Relaxed point defects in MgSi (P21/m)

Each is one defect in a periodic cell, named by the atoms that it adds and removes. Nearby atoms may have rearranged, and its site needn't be the most stable one. Unless it was free, the lattice is the bulk crystal's, which may come from another functional.

One Mg vacancy (Mg35Si36), relaxed in r2SCAN:
71
Lattice="10.3334 0 -0.0224 0 10.8256 0 8.7869 21.6512 12.1534" pbc="T T T"
Mg 3.721 2.657 0.597
Mg 8.961 2.68 0.635
Mg 8.961 9.95 0.635
Mg 3.721 9.973 0.597
Mg 3.765 6.315 0.684
Mg 8.942 6.315 0.658
Si 1.179 2.76 1.548
Si 6.344 6.315 1.537
Si 1.179 9.869 1.548
Si 6.322 9.919 1.513
Si 6.322 13.537 1.513
Si 1.175 6.315 1.562
Si 2.355 11.728 2.425
Si 7.546 4.5 2.496
Si 7.546 8.13 2.496
Si 7.532 11.728 2.482
Si 2.37 8.1 2.571
Si 2.37 15.356 2.571
Mg 4.915 11.728 3.329
Mg 10.107 11.728 3.324
Mg 4.937 8.113 3.36
Mg 10.102 8.123 3.37
Mg 4.937 15.342 3.36
Mg 10.102 15.333 3.37
Mg 7.536 9.926 4.712
Mg 12.69 9.938 4.673
Mg 7.536 13.529 4.712
Mg 12.69 13.517 4.673
Mg 7.537 17.141 4.714
Mg 12.698 17.141 4.73
Si 4.976 13.536 5.567
Si 10.147 13.522 5.585
Si 4.995 17.141 5.6
Si 10.134 17.141 5.593
Si 4.976 20.745 5.567
Si 10.147 20.759 5.585
Si 14.137 11.728 6.515
Si 14.15 15.336 6.548
Si 14.15 18.945 6.548
Si 8.979 15.322 6.579
Si 8.979 18.959 6.579
Si 8.98 22.553 6.581
Mg 6.425 15.316 7.446
Mg 11.598 15.314 7.437
Mg 6.425 18.965 7.446
Mg 11.598 18.967 7.437
Mg 6.414 22.553 7.433
Mg 11.602 22.553 7.447
Mg 9.018 17.141 8.771
Mg 14.189 17.141 8.768
Mg 14.173 20.758 8.76
Mg 14.173 24.349 8.76
Mg 9.03 20.809 8.86
Mg 9.03 24.297 8.86
Si 16.717 20.758 9.626
Si 16.717 24.349 9.626
Si 11.566 27.966 9.621
Si 16.754 27.966 9.603
Si 11.594 20.749 9.667
Si 11.594 24.358 9.667
Si 12.791 18.92 10.592
Si 17.94 18.951 10.57
Si 12.783 22.553 10.572
Si 17.975 22.553 10.579
Si 12.791 26.187 10.592
Si 17.94 26.156 10.57
Mg 15.338 22.553 11.427
Mg 15.348 26.167 11.448
Mg 15.348 29.765 11.448
Mg 10.174 26.117 11.474
Mg 10.174 29.816 11.474

One interstitial H atom (HMg24Si24), relaxed in r2SCAN with the lattice free:
49
Lattice="-3.6775 0 -12.1543 8.8689 7.2172 12.1599 17.7378 0 24.3199" pbc="T T T"
Si 0.177 0.897 -5.577
Si 2.794 2.704 -2.525
Si 4.012 0.917 -1.508
Si 4.003 4.508 -1.502
Mg 1.405 0.893 -0.661
Mg 3.831 2.673 0.739
Si 2.42 0.89 2.572
Mg 4.995 0.889 3.377
Mg 4.991 4.526 3.387
Mg 7.613 2.696 4.728
Mg 7.615 6.313 4.765
Si 5.044 2.687 5.596
Si 9.051 0.906 6.576
Si 9.046 4.513 6.583
Mg 6.487 0.887 7.445
Mg 6.479 4.341 7.372
Mg 9.092 2.707 8.808
Mg 9.141 6.313 8.842
Si 11.663 2.705 9.635
Si 11.691 6.313 9.656
Si 12.872 0.901 10.658
Si 12.881 4.493 10.652
Mg 10.251 0.999 11.525
Mg 10.274 4.517 11.499
Mg 12.7 2.736 12.899
Mg 12.689 6.313 12.866
Si 10.088 2.718 13.729
Si 10.089 6.313 13.712
Si 11.288 0.889 14.697
Si 11.289 4.519 14.732
Mg 13.86 0.883 15.547
Mg 13.864 4.521 15.537
Mg 16.482 2.713 16.888
Mg 16.494 6.313 16.907
Si 13.913 2.723 17.756
Si 13.923 6.313 17.779
Si 17.92 4.504 18.736
Mg 15.348 1.068 19.532
Mg 15.356 4.523 19.605
Mg 17.961 2.703 20.968
Mg 17.952 6.313 20.983
Si 20.52 6.313 21.898
Mg 19.12 4.411 23.685
Mg 21.564 6.313 25.041
Si 18.947 6.313 25.848
Si 18.956 2.691 25.889
Si 20.157 4.52 26.857
Si 22.808 6.313 29.954
H 24.728 6.313 32.515
